Relaxed structures from a DFT study of Au on Si's site at the Lomer edge dislocation in Si (Fd-3m)

They can include metastable forms and reference structures, such as a clean host or a free molecule. Learned potentials proposed many of the starting structures, and made any amorphous part.

The defect in the dipole's cell (AuSi559, charge -2, net moment 1 μB), relaxed in r2SCAN:
560
Lattice="19.118 -19.3038 -1.9265 19.1181 19.3038 1.9234 0 0 15.3992" pbc="T T T"
Si 19.205 -17.246 -0.001
Si 21.221 -15.86 -0.002
Si 17.391 -15.842 -0.002
Si 15.893 -11.687 -0.003
Si 19.637 -11.73 -0.004
Si 23.48 -11.716 -0.005
Si 12.123 -11.572 -0.005
Si 14.046 -10.303 -0.002
Si 17.783 -10.321 -0.003
Si 21.561 -10.329 -0.007
Si 25.457 -10.343 -0.007
Si 8.279 -6.478 0.001
Si 12.12 -6.476 0.001
Si 15.831 -6.311 0
Si 19.54 -6.187 -0.004
Si 23.428 -6.104 -0.021
Si 27.379 -5.969 -0.021
Si 31.295 -6.038 0.013
Si 10.199 -5.241 0.001
Si 6.497 -5.026 0.001
Si 13.902 -5.024 0.001
Si 17.582 -4.812 -0.003
Si 21.399 -4.785 -0.007
Si 33.358 -4.743 0
Si 25.323 -4.63 -0.04
Si 29.378 -4.543 -0.031
Si 9.007 -1.243 0
Si 11.389 -1.241 0.002
Si 5.418 -0.763 0.001
Si 14.974 -0.762 -0.001
Si 1.551 -0.707 0.001
Si 18.828 -0.705 0.002
Si 35.916 -0.668 -0.002
Si 22.681 -0.645 0.011
Si 26.561 -0.641 0.049
Si 31.979 -0.56 -0.011
Si 18.855 -18.59 1.924
Si 17.584 -14.484 1.922
Si 21.402 -14.487 1.922
Si 19.536 -13.1 1.921
Si 23.403 -13.122 1.92
Si 15.82 -13.003 1.921
Si 10.196 -9.023 1.925
Si 14.049 -9.02 1.925
Si 17.787 -8.984 1.922
Si 21.568 -8.932 1.912
Si 25.461 -8.902 1.914
Si 29.313 -8.902 1.918
Si 8.266 -7.755 1.926
Si 12.127 -7.754 1.925
Si 15.893 -7.628 1.925
Si 19.632 -7.558 1.919
Si 23.487 -7.531 1.905
Si 27.384 -7.439 1.902
Si 10.198 -3.993 1.926
Si 6.588 -3.723 1.926
Si 13.809 -3.721 1.926
Si 17.388 -3.457 1.923
Si 21.208 -3.426 1.924
Si 25.161 -3.317 1.936
Si 33.471 -3.342 1.923
Si 29.313 -3.1 1.913
Si 8.509 -2.478 1.925
Si 11.886 -2.477 1.926
Si 4.992 -2.098 1.926
Si 15.405 -2.097 1.924
Si 19.195 -2.05 1.924
Si 23.047 -2.012 1.923
Si 35.577 -2.021 1.924
Si 31.574 -1.896 1.923
Si 7.945 1.902 1.925
Si 12.442 1.902 1.926
Si 3.945 2.028 1.925
Si 16.433 2.031 1.927
Si 20.283 2.065 1.929
Si 24.065 2.1 1.932
Si 34.524 2.096 1.921
Si 27.607 2.428 1.906
Si 30.984 2.445 1.907
Si 10.196 3.121 1.926
Si 6.05 3.351 1.924
Si 14.336 3.35 1.927
Si 18.276 3.442 1.928
Si 22.095 3.468 1.933
Si 25.693 3.694 1.921
Si 32.906 3.7 1.918
Si 29.291 3.956 1.912
Si 8.261 7.503 1.923
Si 12.127 7.498 1.925
Si 16.032 7.574 1.927
Si 19.875 7.561 1.924
Si 23.613 7.612 1.922
Si 27.379 7.732 1.921
Si 10.197 8.948 1.922
Si 14.06 8.941 1.926
Si 17.955 8.957 1.925
Si 21.725 8.977 1.924
Si 25.457 8.999 1.923
Si 29.31 9 1.922
Si 23.689 12.989 1.925
Si 16.126 13.135 1.929
Si 19.987 13.105 1.926
Si 18.127 14.496 1.926
Si 21.938 14.485 1.925
Si 27.049 -1.868 1.979
Si 19.205 -17.245 3.849
Si 21.222 -15.859 3.848
Si 17.394 -15.839 3.848
Si 15.891 -11.69 3.849
Si 19.636 -11.731 3.844
Si 23.479 -11.717 3.844
Si 17.781 -10.323 3.847
Si 21.561 -10.331 3.839
Si 25.456 -10.345 3.841
Si 15.828 -6.312 3.849
Si 19.533 -6.194 3.846
Si 23.397 -6.158 3.846
Si 27.353 -6.018 3.843
Si 31.277 -6.03 3.846
Si 17.58 -4.816 3.847
Si 21.394 -4.801 3.845
Si 25.285 -4.731 3.845
Si 33.343 -4.738 3.848
Si 29.319 -4.558 3.84
Si 9.007 -1.243 3.85
Si 14.978 -0.763 3.849
Si 18.839 -0.71 3.849
Si 22.706 -0.669 3.85
Si 35.91 -0.666 3.848
Si 31.967 -0.547 3.847
Si 20.644 0.716 3.849
Si 34.1 0.765 3.848
Si 30.495 1.233 3.849
Si 10.193 4.586 3.849
Si 6.176 4.752 3.848
Si 25.605 5.006 3.843
Si 33.01 5.007 3.842
Si 29.305 5.214 3.837
Si 8.235 6.053 3.848
Si 23.678 6.298 3.847
Si 27.388 6.456 3.846
Si 31.224 6.454 3.843
Si 25.461 10.284 3.849
Si 23.619 11.674 3.85
Si 20.317 17.252 3.849
Si 12.119 -11.579 3.851
Si 14.042 -10.308 3.85
Si 8.277 -6.478 3.851
Si 12.117 -6.477 3.85
Si 10.197 -5.241 3.85
Si 6.495 -5.026 3.85
Si 13.9 -5.025 3.85
Si 11.39 -1.241 3.851
Si 5.416 -0.763 3.851
Si 1.547 -0.707 3.851
Si 26.647 -0.549 3.883
Si 7.551 0.549 3.85
Si 12.843 0.553 3.851
Si 3.61 0.673 3.85
Si 16.779 0.679 3.851
Si 24.512 0.767 3.854
Si 28.111 1.233 3.854
Si 14.209 4.749 3.852
Si 18.099 4.811 3.852
Si 21.91 4.821 3.854
Si 12.154 6.051 3.85
Si 16.103 6.174 3.852
Si 19.963 6.201 3.853
Si 17.959 10.346 3.852
Si 21.729 10.313 3.85
Si 14.064 10.368 3.857
Si 16.045 11.733 3.852
Si 19.886 11.736 3.851
Si 12.15 11.82 3.853
Si 22.124 15.843 3.85
Si 18.3 15.868 3.85
Si 18.855 -18.59 5.774
Si 17.585 -14.482 5.774
Si 21.403 -14.486 5.773
Si 19.538 -13.098 5.773
Si 23.404 -13.12 5.772
Si 15.82 -13.002 5.777
Si 10.195 -9.022 5.776
Si 14.048 -9.02 5.775
Si 17.783 -8.986 5.773
Si 21.556 -8.949 5.77
Si 25.454 -8.917 5.771
Si 29.312 -8.911 5.772
Si 8.265 -7.754 5.776
Si 12.125 -7.754 5.775
Si 15.891 -7.628 5.774
Si 19.628 -7.563 5.771
Si 23.471 -7.562 5.77
Si 27.38 -7.463 5.771
Si 10.198 -3.993 5.775
Si 6.588 -3.723 5.775
Si 13.809 -3.721 5.775
Si 17.39 -3.459 5.772
Si 21.211 -3.432 5.77
Si 25.16 -3.335 5.769
Si 33.468 -3.342 5.774
Si 29.315 -3.108 5.772
Si 8.509 -2.477 5.775
Si 11.887 -2.477 5.776
Si 4.991 -2.098 5.776
Si 15.407 -2.097 5.774
Si 19.199 -2.053 5.773
Si 23.054 -2.021 5.771
Si 35.575 -2.02 5.773
Si 27.059 -1.896 5.773
Si 31.572 -1.894 5.773
Si 7.944 1.902 5.775
Si 12.444 1.902 5.775
Si 3.945 2.028 5.775
Si 16.436 2.029 5.775
Si 20.291 2.058 5.773
Si 24.083 2.099 5.774
Si 34.526 2.099 5.772
Si 27.62 2.476 5.774
Si 30.996 2.467 5.775
Si 10.195 3.121 5.775
Si 14.337 3.35 5.777
Si 6.05 3.352 5.774
Si 18.281 3.439 5.775
Si 22.102 3.463 5.775
Si 25.693 3.711 5.774
Si 32.918 3.713 5.773
Si 29.31 3.986 5.775
Si 8.259 7.501 5.772
Si 12.126 7.497 5.774
Si 16.033 7.572 5.779
Si 19.872 7.567 5.776
Si 23.616 7.61 5.775
Si 27.381 7.729 5.775
Si 10.194 8.947 5.771
Si 14.06 8.937 5.779
Si 17.952 8.959 5.777
Si 21.727 8.976 5.775
Si 25.46 8.998 5.775
Si 29.311 8.999 5.774
Si 23.686 12.989 5.774
Si 16.115 13.138 5.776
Si 19.981 13.106 5.775
Si 18.118 14.497 5.775
Si 21.934 14.485 5.775
Si 19.205 -17.245 7.699
Si 21.222 -15.859 7.698
Si 17.392 -15.841 7.698
Si 15.893 -11.688 7.702
Si 19.637 -11.731 7.701
Si 23.479 -11.718 7.699
Si 12.123 -11.572 7.705
Si 14.046 -10.304 7.702
Si 17.782 -10.322 7.7
Si 21.56 -10.332 7.702
Si 25.456 -10.345 7.702
Si 8.277 -6.477 7.7
Si 12.118 -6.476 7.7
Si 15.828 -6.312 7.699
Si 19.533 -6.194 7.695
Si 23.397 -6.159 7.693
Si 27.353 -6.019 7.698
Si 31.277 -6.031 7.7
Si 10.197 -5.24 7.7
Si 6.495 -5.026 7.7
Si 13.9 -5.024 7.7
Si 17.58 -4.815 7.697
Si 21.394 -4.801 7.696
Si 25.284 -4.732 7.692
Si 33.342 -4.738 7.699
Si 29.319 -4.559 7.705
Si 9.007 -1.242 7.699
Si 11.39 -1.241 7.7
Si 5.416 -0.763 7.7
Si 14.978 -0.763 7.698
Si 1.547 -0.707 7.7
Si 18.839 -0.71 7.696
Si 22.705 -0.67 7.692
Si 35.91 -0.666 7.698
Si 26.646 -0.55 7.663
Si 31.967 -0.547 7.699
Si 7.551 0.549 7.7
Si 12.843 0.553 7.7
Si 3.61 0.673 7.7
Si 16.779 0.679 7.7
Si 20.644 0.716 7.697
Si 24.511 0.766 7.693
Si 34.1 0.766 7.697
Si 28.111 1.231 7.694
Si 30.496 1.232 7.699
Si 10.192 4.586 7.7
Si 14.209 4.748 7.701
Si 6.176 4.753 7.699
Si 18.1 4.808 7.699
Si 21.911 4.82 7.697
Si 25.606 5.004 7.705
Si 33.01 5.007 7.705
Si 29.303 5.211 7.714
Si 8.234 6.054 7.699
Si 12.152 6.051 7.7
Si 16.105 6.17 7.701
Si 19.965 6.199 7.698
Si 23.679 6.297 7.702
Si 27.388 6.455 7.703
Si 31.223 6.452 7.706
Si 17.955 10.348 7.702
Si 21.727 10.314 7.7
Si 25.46 10.284 7.7
Si 14.057 10.375 7.701
Si 16.04 11.736 7.701
Si 19.883 11.737 7.7
Si 23.617 11.674 7.699
Si 12.135 11.831 7.7
Si 22.123 15.843 7.699
Si 18.298 15.868 7.7
Si 20.315 17.252 7.699
Si 18.858 -18.591 9.623
Si 17.583 -14.485 9.625
Si 21.402 -14.488 9.624
Si 19.536 -13.101 9.625
Si 23.403 -13.123 9.624
Si 15.819 -13.004 9.626
Si 10.196 -9.021 9.626
Si 14.051 -9.016 9.625
Si 17.788 -8.983 9.624
Si 21.567 -8.933 9.628
Si 25.461 -8.903 9.628
Si 29.313 -8.903 9.627
Si 8.265 -7.753 9.625
Si 12.127 -7.752 9.625
Si 15.894 -7.625 9.625
Si 19.632 -7.557 9.623
Si 23.486 -7.534 9.634
Si 27.384 -7.44 9.64
Si 10.198 -3.992 9.625
Si 6.588 -3.723 9.624
Si 13.809 -3.72 9.624
Si 17.388 -3.457 9.62
Si 21.208 -3.426 9.617
Si 25.159 -3.32 9.6
Si 33.471 -3.342 9.624
Si 29.313 -3.102 9.632
Si 8.509 -2.477 9.624
Si 11.886 -2.477 9.626
Si 4.992 -2.098 9.625
Si 15.405 -2.096 9.623
Si 19.195 -2.049 9.622
Si 23.047 -2.012 9.619
Si 35.577 -2.02 9.622
Si 27.049 -1.873 9.565
Si 31.574 -1.896 9.624
Si 7.944 1.902 9.624
Si 12.442 1.902 9.625
Si 3.945 2.028 9.625
Si 16.432 2.031 9.623
Si 20.282 2.064 9.618
Si 24.066 2.099 9.616
Si 34.524 2.096 9.624
Si 27.605 2.42 9.645
Si 30.984 2.443 9.643
Si 10.195 3.121 9.625
Si 6.05 3.352 9.624
Si 14.335 3.35 9.626
Si 18.275 3.442 9.624
Si 22.095 3.466 9.618
Si 25.694 3.691 9.628
Si 32.906 3.699 9.63
Si 29.289 3.951 9.639
Si 8.259 7.501 9.626
Si 12.126 7.497 9.626
Si 16.034 7.57 9.624
Si 19.875 7.56 9.626
Si 23.613 7.611 9.626
Si 27.379 7.732 9.627
Si 10.194 8.946 9.628
Si 14.061 8.936 9.622
Si 17.955 8.955 9.625
Si 21.725 8.976 9.625
Si 25.457 8.999 9.625
Si 29.31 9 9.625
Si 23.686 12.989 9.624
Si 16.115 13.138 9.625
Si 19.981 13.106 9.625
Si 18.118 14.497 9.625
Si 21.934 14.485 9.624
Si 19.204 -17.246 11.549
Si 21.221 -15.861 11.548
Si 17.39 -15.843 11.548
Si 15.893 -11.687 11.549
Si 19.637 -11.73 11.549
Si 23.48 -11.717 11.548
Si 12.122 -11.573 11.55
Si 14.045 -10.304 11.549
Si 17.783 -10.321 11.549
Si 21.561 -10.33 11.549
Si 25.457 -10.344 11.55
Si 8.279 -6.476 11.55
Si 12.12 -6.475 11.549
Si 15.832 -6.309 11.549
Si 19.539 -6.187 11.546
Si 31.295 -6.039 11.532
Si 10.199 -5.24 11.55
Si 6.497 -5.026 11.55
Si 13.902 -5.023 11.55
Si 17.583 -4.811 11.547
Si 21.399 -4.786 11.548
Si 33.358 -4.744 11.547
Si 9.007 -1.243 11.549
Si 5.418 -0.763 11.55
Si 14.973 -0.762 11.547
Si 1.551 -0.707 11.55
Si 18.827 -0.705 11.544
Si 26.555 -0.652 11.497
Si 35.916 -0.668 11.548
Si 22.677 -0.645 11.531
Si 7.552 0.549 11.55
Si 3.612 0.673 11.55
Si 16.772 0.681 11.549
Si 20.626 0.726 11.542
Si 24.512 0.753 11.518
Si 34.102 0.759 11.547
Si 6.176 4.752 11.55
Si 23.678 6.293 11.55
Si 17.959 10.345 11.549
Si 21.728 10.313 11.549
Si 25.46 10.285 11.549
Si 14.065 10.367 11.544
Si 16.045 11.733 11.548
Si 19.885 11.737 11.549
Si 23.618 11.675 11.548
Si 12.15 11.819 11.546
Si 22.124 15.843 11.549
Si 18.3 15.869 11.549
Si 20.316 17.252 11.548
Si 23.425 -6.108 11.558
Si 27.379 -5.97 11.562
Si 25.319 -4.637 11.574
Si 29.378 -4.544 11.575
Si 11.389 -1.241 11.55
Si 31.98 -0.561 11.558
Si 12.84 0.554 11.55
Si 28.069 1.138 11.571
Si 30.469 1.191 11.559
Si 10.193 4.585 11.55
Si 14.209 4.748 11.551
Si 18.1 4.809 11.55
Si 21.917 4.807 11.553
Si 25.603 4.998 11.552
Si 33.009 5.005 11.552
Si 29.301 5.209 11.557
Si 8.235 6.053 11.551
Si 12.154 6.05 11.551
Si 16.104 6.173 11.551
Si 19.969 6.192 11.552
Si 31.221 6.45 11.551
Si 27.385 6.452 11.551
Si 18.858 -18.592 13.474
Si 17.583 -14.485 13.472
Si 21.402 -14.488 13.472
Si 19.536 -13.101 13.472
Si 23.403 -13.122 13.471
Si 15.818 -13.005 13.472
Si 10.196 -9.02 13.474
Si 14.052 -9.016 13.473
Si 17.788 -8.981 13.472
Si 21.569 -8.93 13.47
Si 25.463 -8.899 13.471
Si 29.316 -8.899 13.472
Si 8.265 -7.753 13.475
Si 12.127 -7.752 13.474
Si 15.895 -7.625 13.473
Si 19.634 -7.555 13.471
Si 23.487 -7.529 13.47
Si 27.387 -7.441 13.471
Si 10.199 -3.993 13.475
Si 6.592 -3.724 13.475
Si 13.807 -3.721 13.475
Si 17.381 -3.456 13.472
Si 21.187 -3.417 13.47
Si 33.526 -3.349 13.473
Si 25.124 -3.143 13.461
Si 29.424 -3.064 13.471
Si 8.511 -2.478 13.474
Si 11.885 -2.477 13.476
Si 4.998 -2.098 13.475
Si 15.4 -2.095 13.473
Si 19.181 -2.043 13.473
Si 22.999 -1.971 13.469
Si 35.607 -2.027 13.473
Au 27.223 -1.919 13.475
Si 31.64 -1.936 13.473
Si 7.944 1.902 13.475
Si 12.442 1.902 13.475
Si 3.945 2.028 13.475
Si 16.433 2.031 13.475
Si 20.284 2.062 13.473
Si 24.093 2.064 13.474
Si 34.522 2.094 13.472
Si 27.601 2.417 13.475
Si 30.979 2.439 13.474
Si 10.196 3.121 13.475
Si 6.05 3.351 13.474
Si 14.336 3.35 13.477
Si 18.277 3.441 13.476
Si 22.114 3.443 13.475
Si 25.691 3.687 13.474
Si 32.902 3.694 13.473
Si 29.285 3.947 13.474
Si 8.261 7.503 13.475
Si 12.127 7.497 13.476
Si 16.032 7.574 13.476
Si 19.874 7.561 13.475
Si 23.613 7.61 13.473
Si 27.378 7.732 13.474
Si 10.197 8.948 13.477
Si 14.06 8.941 13.475
Si 17.954 8.956 13.475
Si 21.725 8.976 13.474
Si 25.457 8.999 13.474
Si 29.31 9 13.473
Si 23.688 12.989 13.473
Si 16.125 13.135 13.471
Si 19.987 13.105 13.473
Si 18.126 14.496 13.474
Si 21.938 14.485 13.474
Si 7.552 0.549 15.4
Si 12.841 0.553 15.4
Si 3.612 0.672 15.4
Si 16.773 0.681 15.401
Si 20.628 0.726 15.405
Si 24.515 0.755 15.431
Si 34.101 0.759 15.398
Si 28.07 1.147 15.384
Si 30.469 1.193 15.391
Si 10.194 4.585 15.4
Si 14.21 4.749 15.401
Si 6.176 4.752 15.399
Si 18.1 4.81 15.401
Si 21.917 4.808 15.396
Si 25.603 4.999 15.395
Si 33.008 5.005 15.394
Si 29.301 5.209 15.391
Si 8.236 6.053 15.399
Si 12.154 6.051 15.401
Si 16.104 6.174 15.401
Si 19.969 6.193 15.399
Si 23.678 6.294 15.398
Si 27.385 6.452 15.397
Si 31.221 6.45 15.395
Si 17.957 10.347 15.4
Si 21.728 10.314 15.398
Si 25.46 10.286 15.398
Si 14.06 10.376 15.4
Si 16.044 11.737 15.4
Si 19.885 11.738 15.399
Si 23.618 11.675 15.398
Si 12.145 11.835 15.399
Si 22.134 15.842 15.399
Si 18.324 15.866 15.4
Si 20.33 17.251 15.399
